Relaxed structures from a DFT study of interstitial H near the interface of pseudomorphic Si0.5Ge0.5 on Si(001)

They can include metastable forms and reference structures, such as a clean host or a free molecule. Learned potentials proposed many of the starting structures, and made any amorphous part.

A periodic cell (Ge60HSi180, net moment 1 μB), relaxed in r2SCAN:
241
Lattice="12.174 0 0 0 12.174 0 0 0 33.1968" pbc="T T T"
Ge 7.909 0.598 0.7
Si 11.589 1.82 0.684
Si 3.044 3.024 0.738
Si 6.673 4.268 0.681
Ge 10.343 5.474 0.677
Ge 1.832 6.673 0.725
Si 5.464 7.966 0.697
Ge 9.116 9.164 0.711
Ge 0.627 10.313 0.709
Si 4.267 11.574 0.734
Ge 0.024 0.022 2.117
Si 3.652 1.209 2.117
Ge 7.25 2.454 2.114
Ge 10.996 3.63 2.105
Si 2.414 4.818 2.116
Ge 6.074 6.111 2.059
Ge 9.785 7.319 2.136
Si 1.227 8.499 2.13
Si 4.891 9.763 2.102
Si 8.48 10.963 2.132
Si 1.863 0.613 3.517
Si 5.446 1.79 3.519
Ge 9.127 3.041 3.523
Si 0.628 4.256 3.522
Ge 4.23 5.475 3.502
Ge 7.899 6.728 3.529
Si 11.636 7.879 3.521
Ge 3.057 9.148 3.512
Si 6.682 10.361 3.512
Ge 10.319 11.555 3.51
Ge 1.224 2.425 4.941
Ge 4.863 3.617 4.941
Si 0.027 6.062 4.887
Si 3.648 7.304 4.901
Si 7.286 8.561 4.896
Ge 10.993 9.7 4.906
Si 2.466 11.002 4.905
Si 6.08 12.169 4.898
Ge 9.725 1.21 4.989
Ge 8.498 4.871 4.962
Si 7.85 0.61 6.321
Si 6.688 4.215 6.347
Ge 10.398 5.471 6.34
Ge 1.846 6.656 6.309
Ge 5.475 7.9 6.286
Ge 9.123 9.085 6.319
Ge 0.646 10.414 6.33
Si 4.267 11.593 6.275
Si 11.577 1.81 6.369
Si 3.039 3.051 6.359
Ge 3.659 1.211 7.738
Si 7.262 2.406 7.705
Si 10.993 3.619 7.717
Si 2.466 4.844 7.739
Ge 6.086 6.046 7.743
Si 9.727 7.271 7.745
Ge 1.206 8.518 7.731
Ge 4.854 9.773 7.693
Ge 8.552 10.983 7.715
Si 0.01 0.033 7.777
Si 5.487 1.858 9.136
Ge 9.13 3 9.061
Ge 0.633 4.229 9.145
Si 4.251 5.434 9.139
Si 7.931 6.681 9.105
Ge 6.703 10.362 9.138
Si 10.384 11.54 9.13
Si 1.823 0.614 9.152
Ge 11.53 7.894 9.169
Ge 3.04 9.145 9.169
Ge 9.74 1.172 10.538
Si 4.838 3.633 10.527
Ge 8.514 4.85 10.493
Si 0.039 6.065 10.546
Ge 7.329 8.486 10.538
Si 10.92 9.744 10.539
Si 2.41 10.991 10.524
Ge 6.113 0.056 10.563
Si 1.269 2.409 10.561
Ge 3.667 7.254 10.565
Si 3.056 3.04 11.947
Ge 6.674 4.209 11.942
Ge 10.371 5.462 11.912
Si 1.828 6.624 11.947
Si 5.512 7.865 11.934
Si 9.13 9.173 11.941
Ge 0.592 10.353 11.918
Ge 4.222 11.596 11.937
Si 7.941 0.61 11.995
Ge 11.606 1.796 11.954
Si 3.653 1.251 13.341
Ge 9.683 7.306 13.317
Ge 1.225 8.471 13.315
Ge 4.922 9.709 13.293
Si 8.566 10.972 13.343
Si 7.338 2.413 13.365
Ge 10.961 3.64 13.395
Si 2.438 4.839 13.352
Ge 6.064 6.068 13.393
Si 12.164 12.142 13.365
Ge 1.827 0.607 14.724
Si 0.639 4.256 14.746
Ge 11.535 7.894 14.745
Ge 3.106 9.039 14.732
Si 10.366 11.554 14.74
Ge 5.486 1.823 14.763
Si 9.104 3.056 14.768
Si 4.223 5.439 14.776
Si 7.911 6.657 14.771
Ge 6.74 10.373 14.755
Si 10.913 9.725 16.109
Ge 2.516 10.921 16.118
Ge 9.724 1.208 16.151
Ge 1.231 2.453 16.182
Si 4.872 3.661 16.164
Si 8.517 4.863 16.153
Ge 0.013 6.051 16.178
Si 3.667 7.236 16.179
Ge 7.324 8.49 16.176
Si 6.085 12.172 16.183
Si 0.697 10.024 17.308
Si 6.694 4.271 17.527
Si 10.31 5.489 17.547
Si 7.885 0.611 17.557
Si 11.527 1.917 17.555
Si 3.089 3.036 17.56
Si 1.866 6.643 17.563
Si 5.464 7.885 17.552
Si 9.155 9.152 17.564
Si 4.294 11.555 17.571
H 0.301 11.265 18.249
Si 3.666 1.211 18.916
Si 7.293 2.45 18.907
Si 10.927 3.702 18.934
Si 2.458 4.836 18.933
Si 6.091 6.079 18.916
Si 9.739 7.321 18.911
Si 1.243 8.442 18.922
Si 4.878 9.721 18.914
Si 8.514 10.971 18.914
Si 12.052 0.358 19.188
Si 1.865 0.671 20.342
Si 5.479 1.838 20.284
Si 9.112 3.055 20.287
Si 0.606 4.273 20.281
Si 4.27 5.479 20.289
Si 7.913 6.708 20.274
Si 11.562 7.916 20.277
Si 3.043 9.144 20.273
Si 6.697 10.347 20.281
Si 10.278 11.597 20.348
Si 6.082 0.007 21.64
Si 8.515 4.885 21.644
Si 0.004 6.098 21.645
Si 3.651 7.315 21.638
Si 7.306 8.527 21.643
Si 10.958 9.746 21.64
Si 2.427 10.962 21.643
Si 9.699 1.251 21.686
Si 1.222 2.48 21.681
Si 4.871 3.66 21.655
Si 7.881 0.627 23.034
Si 11.557 1.842 23.013
Si 3.05 3.078 23.033
Si 6.694 4.275 23.012
Si 10.347 5.487 23.002
Si 1.828 6.712 23.005
Si 5.476 7.925 23.002
Si 9.13 9.138 23.004
Si 0.602 10.362 23.006
Si 4.255 11.578 23
Si 12.166 0.014 24.369
Si 3.647 1.23 24.367
Si 7.287 2.454 24.385
Si 10.953 3.667 24.373
Si 2.437 4.899 24.383
Si 6.082 6.101 24.368
Si 9.739 7.313 24.366
Si 1.214 8.536 24.364
Si 4.866 9.752 24.361
Si 8.516 10.964 24.368
Si 1.821 0.623 25.724
Si 5.465 1.839 25.736
Si 9.126 3.053 25.732
Si 0.605 4.279 25.731
Si 4.262 5.497 25.738
Si 7.912 6.704 25.726
Si 11.563 7.924 25.727
Si 3.041 9.144 25.722
Si 6.691 10.354 25.725
Si 10.341 11.574 25.728
Si 6.083 0.008 27.084
Si 9.736 1.226 27.09
Si 1.215 2.45 27.085
Si 4.862 3.664 27.094
Si 8.517 4.877 27.09
Si 12.17 6.101 27.092
Si 3.648 7.321 27.089
Si 7.3 8.529 27.087
Si 10.952 9.749 27.088
Si 2.432 10.97 27.08
Si 7.906 0.615 28.446
Si 11.567 1.835 28.446
Si 10.344 5.486 28.45
Si 5.475 7.918 28.445
Si 9.124 9.139 28.449
Si 0.61 10.361 28.441
Si 4.257 11.573 28.443
Si 3.039 3.056 28.451
Si 6.692 4.264 28.452
Si 1.824 6.71 28.45
Si 0.01 0.011 29.805
Si 3.648 1.225 29.804
Si 7.297 2.434 29.813
Si 10.958 3.658 29.809
Si 2.435 4.883 29.809
Si 6.077 6.089 29.806
Si 9.728 7.31 29.807
Si 1.216 8.54 29.805
Si 4.867 9.744 29.796
Si 8.517 10.967 29.809
Si 1.836 0.61 31.176
Si 5.465 1.832 31.173
Si 9.13 3.041 31.164
Si 0.617 4.26 31.165
Si 4.258 5.484 31.178
Si 7.897 6.7 31.166
Si 11.56 7.924 31.154
Si 3.048 9.139 31.164
Si 6.684 10.354 31.16
Si 10.355 11.577 31.155
Si 9.766 1.224 32.525
Si 1.235 2.438 32.538
Si 4.846 3.651 32.544
Si 8.485 4.858 32.511
Si 0.004 6.096 32.495
Si 3.667 7.322 32.529
Si 7.278 8.527 32.52
Si 10.955 9.751 32.505
Si 2.471 10.962 32.535
Si 6.056 12.169 32.522

A periodic cell (Ge60HSi180, charge +1), relaxed in r2SCAN:
241
Lattice="12.174 0 0 0 12.174 0 0 0 33.1968" pbc="T T T"
Ge 7.907 0.597 0.701
Si 11.587 1.82 0.687
Si 3.042 3.024 0.741
Si 6.672 4.267 0.683
Ge 10.342 5.473 0.679
Ge 1.831 6.672 0.727
Si 5.463 7.966 0.7
Ge 9.114 9.164 0.712
Ge 0.625 10.313 0.711
Si 4.265 11.573 0.737
Ge 0.025 0.023 2.119
Si 3.652 1.21 2.12
Ge 7.25 2.454 2.116
Ge 10.995 3.631 2.107
Si 2.414 4.819 2.119
Ge 6.074 6.111 2.061
Ge 9.785 7.319 2.136
Si 1.227 8.499 2.131
Si 4.892 9.765 2.104
Si 8.48 10.964 2.133
Si 1.862 0.617 3.519
Si 5.445 1.795 3.521
Ge 9.126 3.045 3.523
Si 0.626 4.26 3.523
Ge 4.229 5.479 3.503
Ge 7.899 6.732 3.529
Si 11.635 7.883 3.521
Ge 3.056 9.152 3.513
Si 6.682 10.367 3.514
Ge 10.318 11.56 3.51
Si 6.082 0.002 4.901
Ge 1.224 2.431 4.942
Ge 4.863 3.623 4.942
Si 0.025 6.068 4.887
Si 3.648 7.308 4.901
Si 7.289 8.568 4.894
Ge 10.994 9.705 4.905
Si 2.467 11.006 4.906
Ge 9.726 1.216 4.989
Ge 8.497 4.876 4.962
Si 7.853 0.621 6.323
Si 6.687 4.225 6.348
Ge 10.396 5.479 6.34
Ge 1.845 6.663 6.308
Ge 5.477 7.91 6.282
Ge 9.125 9.093 6.317
Ge 0.646 10.422 6.329
Si 4.267 11.601 6.275
Si 11.576 1.819 6.37
Si 3.038 3.06 6.359
Ge 3.661 1.221 7.736
Si 7.267 2.42 7.709
Si 10.993 3.63 7.718
Si 2.465 4.854 7.74
Ge 6.088 6.061 7.74
Si 9.727 7.282 7.745
Ge 1.207 8.527 7.728
Ge 4.857 9.781 7.692
Ge 8.555 10.992 7.712
Si 0.01 0.042 7.776
Si 1.823 0.627 9.148
Si 5.489 1.871 9.133
Ge 9.132 3.02 9.07
Ge 0.63 4.243 9.147
Si 4.252 5.456 9.132
Si 7.931 6.694 9.106
Ge 6.707 10.371 9.134
Si 10.384 11.552 9.129
Ge 11.532 7.905 9.168
Ge 3.039 9.155 9.165
Ge 9.741 1.185 10.538
Si 4.848 3.657 10.511
Ge 8.521 4.875 10.506
Si 0.038 6.08 10.549
Ge 7.331 8.499 10.54
Si 10.918 9.755 10.536
Si 2.411 11.004 10.517
Ge 6.12 0.067 10.555
Si 1.268 2.422 10.559
Ge 3.664 7.269 10.567
Si 3.063 3.079 11.921
Ge 6.674 4.227 11.94
Ge 10.377 5.494 11.932
Si 5.513 7.873 11.933
Si 9.133 9.185 11.944
Ge 0.592 10.372 11.909
Ge 4.225 11.612 11.924
Si 7.941 0.624 11.995
Ge 11.605 1.811 11.957
Si 1.825 6.638 11.954
Si 3.685 1.296 13.298
Ge 9.694 7.341 13.349
Ge 1.202 8.492 13.312
Ge 4.932 9.729 13.286
Si 8.57 10.984 13.339
Si 7.344 2.431 13.361
Ge 10.961 3.657 13.396
Si 2.438 4.853 13.355
Ge 6.064 6.08 13.397
Si 12.157 12.147 13.364
Ge 1.836 0.7 14.659
Si 0.638 4.271 14.749
Ge 3.107 9.009 14.711
Ge 5.495 1.846 14.76
Si 9.105 3.071 14.766
Si 4.219 5.452 14.781
Si 7.911 6.663 14.777
Ge 11.545 7.934 14.794
Ge 6.749 10.379 14.756
Si 10.358 11.57 14.75
Ge 2.81 11.064 15.915
Ge 9.73 1.229 16.149
Si 6.13 0.022 16.173
Ge 1.227 2.474 16.199
Si 4.871 3.676 16.168
Si 8.513 4.866 16.159
Ge 0.001 6.058 16.187
Si 3.655 7.239 16.201
Ge 7.294 8.484 16.178
Si 10.867 9.759 16.162
H 1.466 10.749 16.848
Si 6.692 4.271 17.533
Si 7.911 0.613 17.568
Si 11.55 1.836 17.567
Si 3.085 3.066 17.566
Si 10.314 5.454 17.557
Si 1.834 6.686 17.571
Si 5.45 7.884 17.566
Si 9.108 9.125 17.581
Si 4.37 11.597 17.608
Si 0.304 10.267 17.769
Si 3.652 1.237 18.93
Si 7.292 2.446 18.912
Si 10.938 3.65 18.934
Si 2.441 4.869 18.94
Si 6.084 6.075 18.927
Si 9.734 7.29 18.921
Si 4.865 9.714 18.928
Si 8.499 10.957 18.931
Si 12.118 0.049 18.991
Si 1.206 8.472 18.972
Si 1.827 0.608 20.294
Si 5.478 1.832 20.294
Si 9.111 3.042 20.29
Si 0.601 4.257 20.284
Si 4.263 5.476 20.298
Si 7.906 6.694 20.286
Si 11.538 7.885 20.316
Si 3.035 9.143 20.298
Si 6.683 10.339 20.297
Si 10.297 11.571 20.328
Si 6.076 -0.001 21.65
Si 9.708 1.229 21.674
Si 1.209 2.436 21.65
Si 4.864 3.652 21.66
Si 8.512 4.87 21.651
Si 12.167 6.067 21.668
Si 3.648 7.305 21.65
Si 7.299 8.515 21.654
Si 10.942 9.733 21.659
Si 2.425 10.96 21.661
Si 7.891 0.606 23.026
Si 11.555 1.826 23.012
Si 3.034 3.043 23.012
Si 6.69 4.261 23.017
Si 10.335 5.469 23.019
Si 1.822 6.695 23.013
Si 5.471 7.913 23.013
Si 9.119 9.125 23.02
Si 0.595 10.347 23.014
Si 4.254 11.568 23.015
Si 12.162 0 24.374
Si 3.643 1.22 24.373
Si 7.292 2.436 24.381
Si 10.949 3.648 24.379
Si 2.429 4.869 24.373
Si 6.079 6.087 24.375
Si 9.732 7.299 24.377
Si 1.209 8.521 24.372
Si 4.863 9.739 24.371
Si 8.511 10.953 24.378
Si 1.817 0.611 25.73
Si 5.467 1.827 25.735
Si 9.123 3.038 25.737
Si 0.602 4.264 25.733
Si 4.254 5.476 25.733
Si 7.906 6.692 25.736
Si 11.558 7.913 25.735
Si 3.036 9.131 25.728
Si 6.686 10.344 25.735
Si 10.338 11.564 25.735
Si 9.733 1.215 27.099
Si 1.212 2.439 27.091
Si 4.864 3.651 27.095
Si 8.516 4.864 27.095
Si 12.168 6.089 27.096
Si 3.643 7.304 27.087
Si 7.297 8.518 27.093
Si 10.949 9.74 27.095
Si 2.429 10.959 27.085
Si 6.079 12.173 27.09
Si 5.469 7.906 28.445
Si 0.607 10.353 28.446
Si 4.253 11.565 28.447
Si 7.902 0.606 28.452
Si 11.564 1.827 28.452
Si 3.039 3.046 28.452
Si 6.691 4.255 28.455
Si 10.342 5.477 28.454
Si 1.821 6.7 28.453
Si 9.121 9.131 28.454
Si 0.008 0.004 29.81
Si 3.646 1.218 29.808
Si 7.295 2.427 29.818
Si 10.957 3.651 29.813
Si 2.436 4.875 29.811
Si 6.076 6.081 29.809
Si 9.727 7.302 29.811
Si 1.215 8.532 29.808
Si 4.864 9.734 29.798
Si 8.514 10.96 29.814
Si 1.834 0.606 31.18
Si 5.462 1.827 31.177
Si 9.128 3.037 31.168
Si 0.617 4.255 31.168
Si 4.257 5.479 31.181
Si 7.896 6.695 31.169
Si 11.558 7.919 31.157
Si 3.046 9.133 31.167
Si 6.68 10.348 31.162
Si 10.352 11.573 31.159
Si 9.765 1.221 32.528
Si 1.235 2.435 32.541
Si 4.845 3.648 32.547
Si 8.485 4.855 32.514
Si 0.005 6.092 32.497
Si 3.666 7.319 32.531
Si 7.277 8.523 32.522
Si 10.954 9.747 32.508
Si 2.47 10.958 32.538
Si 6.054 12.164 32.524

A periodic cell (Ge60HSi180, net moment 1 μB), relaxed in r2SCAN:
241
Lattice="12.174 0 0 0 12.174 0 0 0 33.1968" pbc="T T T"
Ge 7.906 0.598 0.702
Si 11.587 1.82 0.687
Si 3.042 3.024 0.741
Si 6.671 4.268 0.684
Ge 10.341 5.474 0.679
Ge 1.83 6.673 0.728
Si 5.462 7.966 0.701
Ge 9.114 9.164 0.713
Ge 0.624 10.313 0.711
Si 4.264 11.574 0.737
Ge 0.025 0.024 2.12
Si 3.652 1.211 2.121
Ge 7.25 2.455 2.117
Ge 10.996 3.631 2.107
Si 2.415 4.819 2.12
Ge 6.074 6.112 2.062
Ge 9.785 7.32 2.138
Si 1.228 8.501 2.132
Si 4.892 9.766 2.106
Si 8.481 10.966 2.133
Si 1.864 0.617 3.52
Si 5.446 1.796 3.523
Ge 9.128 3.046 3.525
Si 0.628 4.26 3.524
Ge 4.231 5.479 3.505
Ge 7.9 6.733 3.531
Si 11.636 7.883 3.523
Ge 3.057 9.152 3.514
Si 6.684 10.368 3.514
Ge 10.32 11.56 3.512
Si 6.084 0.003 4.902
Ge 1.226 2.432 4.944
Ge 4.866 3.624 4.944
Si 0.03 6.068 4.887
Si 3.651 7.31 4.902
Si 7.292 8.57 4.895
Ge 10.997 9.706 4.907
Si 2.47 11.007 4.908
Ge 9.729 1.217 4.991
Ge 8.501 4.877 4.964
Si 7.856 0.622 6.325
Ge 10.402 5.479 6.341
Ge 1.849 6.665 6.31
Ge 5.48 7.912 6.283
Ge 9.127 9.095 6.32
Ge 0.649 10.423 6.333
Si 4.271 11.601 6.277
Si 11.579 1.82 6.373
Si 3.041 3.061 6.362
Si 6.691 4.225 6.351
Ge 3.664 1.222 7.739
Si 7.272 2.421 7.712
Si 10.997 3.631 7.721
Si 2.469 4.856 7.743
Ge 6.094 6.064 7.74
Si 9.735 7.282 7.745
Ge 1.212 8.528 7.732
Ge 4.861 9.783 7.696
Ge 8.559 10.994 7.716
Si 0.014 0.043 7.78
Si 5.493 1.871 9.135
Ge 9.137 3.02 9.074
Si 4.258 5.458 9.132
Si 7.941 6.693 9.104
Ge 6.712 10.372 9.14
Si 10.388 11.553 9.134
Si 1.827 0.628 9.152
Ge 0.634 4.245 9.15
Ge 11.537 7.907 9.172
Ge 3.045 9.158 9.17
Ge 9.747 1.187 10.544
Si 4.854 3.66 10.508
Ge 8.527 4.876 10.509
Ge 7.344 8.497 10.537
Si 10.926 9.757 10.543
Si 2.417 11.006 10.522
Ge 6.123 0.069 10.56
Si 1.274 2.424 10.562
Si 0.044 6.082 10.554
Ge 3.671 7.269 10.568
Si 3.072 3.081 11.921
Ge 6.678 4.228 11.942
Ge 10.382 5.496 11.938
Si 5.527 7.873 11.926
Si 9.139 9.186 11.949
Ge 0.599 10.373 11.917
Ge 4.23 11.614 11.932
Si 7.945 0.624 12
Ge 11.612 1.811 11.963
Si 1.831 6.642 11.957
Si 3.686 1.301 13.304
Ge 1.216 8.493 13.321
Ge 4.942 9.723 13.281
Si 8.575 10.984 13.346
Si 7.347 2.431 13.365
Ge 10.966 3.658 13.401
Si 2.441 4.854 13.356
Ge 6.066 6.082 13.399
Ge 9.699 7.344 13.357
Si 12.166 12.149 13.372
Ge 1.849 0.696 14.663
Ge 3.126 9.024 14.707
Ge 5.497 1.846 14.764
Si 9.11 3.069 14.77
Si 0.642 4.274 14.753
Si 4.22 5.457 14.784
Si 7.91 6.666 14.781
Ge 11.55 7.946 14.797
Ge 6.749 10.381 14.759
Si 10.367 11.566 14.752
Ge 2.802 11.062 15.916
Si 6.132 0.024 16.179
Ge 9.744 1.227 16.152
Ge 1.23 2.471 16.196
Si 4.872 3.677 16.168
Si 8.514 4.866 16.16
Ge 0 6.063 16.188
Si 3.647 7.245 16.197
Ge 7.287 8.485 16.183
Si 10.865 9.761 16.175
H 1.487 10.667 16.872
Si 6.692 4.271 17.535
Si 7.919 0.614 17.565
Si 11.559 1.836 17.573
Si 3.085 3.065 17.567
Si 10.313 5.455 17.56
Si 1.831 6.693 17.576
Si 5.439 7.886 17.564
Si 9.109 9.126 17.578
Si 4.371 11.599 17.59
Si 0.26 10.254 17.812
Si 3.65 1.229 18.926
Si 7.292 2.443 18.91
Si 10.935 3.649 18.934
Si 2.437 4.869 18.937
Si 6.078 6.077 18.925
Si 9.733 7.292 18.92
Si 4.856 9.721 18.922
Si 8.503 10.958 18.93
Si 12.11 0.044 18.994
Si 1.185 8.469 18.982
Si 1.821 0.61 20.288
Si 5.474 1.831 20.288
Si 9.108 3.041 20.292
Si 0.597 4.257 20.285
Si 4.257 5.477 20.297
Si 7.903 6.694 20.283
Si 11.534 7.876 20.322
Si 3.027 9.14 20.29
Si 6.678 10.341 20.289
Si 10.296 11.576 20.328
Si 1.202 2.433 21.649
Si 3.641 7.307 21.648
Si 7.294 8.517 21.649
Si 6.071 12.172 21.646
Si 9.697 1.227 21.68
Si 4.859 3.651 21.656
Si 8.507 4.868 21.651
Si 12.155 6.06 21.676
Si 10.937 9.732 21.654
Si 2.418 10.959 21.654
Si 7.881 0.609 23.03
Si 11.547 1.825 23.013
Si 3.028 3.043 23.01
Si 6.684 4.26 23.015
Si 10.327 5.463 23.026
Si 1.815 6.693 23.013
Si 5.466 7.913 23.009
Si 9.116 9.126 23.017
Si 0.59 10.346 23.012
Si 4.247 11.567 23.009
Si 12.157 -0.001 24.37
Si 3.637 1.218 24.37
Si 7.283 2.436 24.383
Si 10.94 3.643 24.382
Si 2.425 4.868 24.372
Si 6.074 6.087 24.372
Si 9.726 7.299 24.375
Si 1.204 8.521 24.369
Si 4.858 9.74 24.367
Si 8.505 10.953 24.376
Si 1.811 0.611 25.727
Si 5.459 1.827 25.736
Si 9.116 3.034 25.739
Si 0.596 4.263 25.731
Si 4.25 5.475 25.732
Si 7.901 6.691 25.734
Si 11.553 7.913 25.732
Si 3.032 9.131 25.726
Si 6.68 10.344 25.733
Si 10.333 11.564 25.733
Si 9.728 1.212 27.1
Si 1.208 2.439 27.09
Si 4.858 3.652 27.096
Si 8.511 4.864 27.095
Si 12.164 6.089 27.094
Si 3.639 7.304 27.085
Si 7.292 8.518 27.092
Si 10.944 9.739 27.093
Si 2.424 10.959 27.083
Si 6.074 12.172 27.089
Si 5.465 7.906 28.445
Si 0.602 10.353 28.445
Si 4.248 11.565 28.446
Si 7.897 0.605 28.452
Si 11.56 1.827 28.451
Si 3.033 3.046 28.453
Si 6.686 4.254 28.455
Si 10.338 5.476 28.453
Si 1.817 6.7 28.452
Si 9.117 9.131 28.453
Si 0.005 0.004 29.81
Si 3.643 1.218 29.808
Si 7.292 2.427 29.817
Si 10.953 3.651 29.813
Si 2.432 4.876 29.811
Si 6.073 6.082 29.809
Si 9.724 7.302 29.81
Si 1.212 8.532 29.807
Si 4.86 9.734 29.797
Si 8.511 10.959 29.814
Si 1.831 0.606 31.18
Si 5.46 1.827 31.177
Si 9.126 3.037 31.167
Si 0.613 4.256 31.168
Si 4.254 5.48 31.181
Si 7.893 6.696 31.169
Si 11.556 7.919 31.156
Si 3.043 9.134 31.168
Si 6.678 10.348 31.163
Si 10.35 11.573 31.159
Si 9.764 1.222 32.528
Si 1.233 2.436 32.542
Si 4.844 3.648 32.547
Si 8.483 4.855 32.514
Si 0.003 6.093 32.497
Si 3.665 7.319 32.532
Si 7.275 8.523 32.523
Si 10.952 9.747 32.508
Si 2.469 10.959 32.538
Si 6.053 12.165 32.524
